Relaxed structures: R-3m MgAl2Se4(0001) on Fm-3m CeO2(111)

1 cell of MgAl2Se4(0001) on 1 of CeO2(111), with [2-1-10] along [10-1]; the film is strained by −1.0% and −1.0% in the plane and +0.9% along its normal. The learned potential PET-MAD placed the film on the substrate, for up to three pairs of terminations. DFT then relaxed up to 6 Å on each side of the interface, with the rest of the substrate held and the rest of the film rigid, and the same atoms of each slab alone.

The interface (4 Al, 6 Ce, 2 Mg, 12 O and 8 Se atoms), relaxed in r2SCAN+rVV10:
32
Lattice="3.8341 0 0 -1.917 3.3204 0 0 0 56" pbc="T T F"
O 0.004 0.002 6.85
Ce 1.919 1.106 7.605
O 0.002 2.215 8.403
O 1.918 1.107 9.924
Ce -0.002 2.216 10.72
O 0 0 11.494
O 0 2.214 13.057
Ce 0 0 13.84
O 1.917 1.107 14.622
O 0 0 16.188
Ce 1.917 1.107 16.97
O 0 2.214 17.753
O 1.916 1.107 19.32
Ce -0.001 2.214 20.102
O 3.833 0.001 20.896
O -0.002 2.215 22.423
Ce -0.001 0.002 23.211
O 1.914 1.108 23.976
Se 3.826 0.007 26.597
Al 1.909 1.114 27.643
Se 1.904 1.118 29.926
Mg 3.821 0.012 31.376
Se -0.013 2.226 32.823
Al -0.013 2.226 35.107
Se 3.821 0.012 36.181
Se -0.013 2.226 39.55
Al 3.821 0.012 40.623
Se 3.82 0.012 42.908
Mg -0.014 2.226 44.354
Se 1.905 1.119 45.8
Al 1.919 1.114 48.082
Se 0.003 2.221 49.159

The strained slab of R-3m MgAl2Se4(0001) alone (4 Al, 2 Mg and 8 Se atoms), relaxed in r2SCAN+rVV10:
14
Lattice="3.8341 0 0 -1.917 3.3204 0 0 0 35.84" pbc="T T F"
Se 3.817 0.004 6.627
Al 1.899 1.111 7.705
Se 1.896 1.127 9.986
Mg 3.812 0.021 11.431
Se -0.022 2.235 12.877
Al -0.021 2.235 15.161
Se 3.813 0.021 16.235
Se -0.021 2.235 19.604
Al 3.813 0.021 20.677
Se 3.812 0.021 22.962
Mg -0.022 2.235 24.408
Se 1.897 1.128 25.854
Al 1.911 1.123 28.136
Se -0.006 2.231 29.213
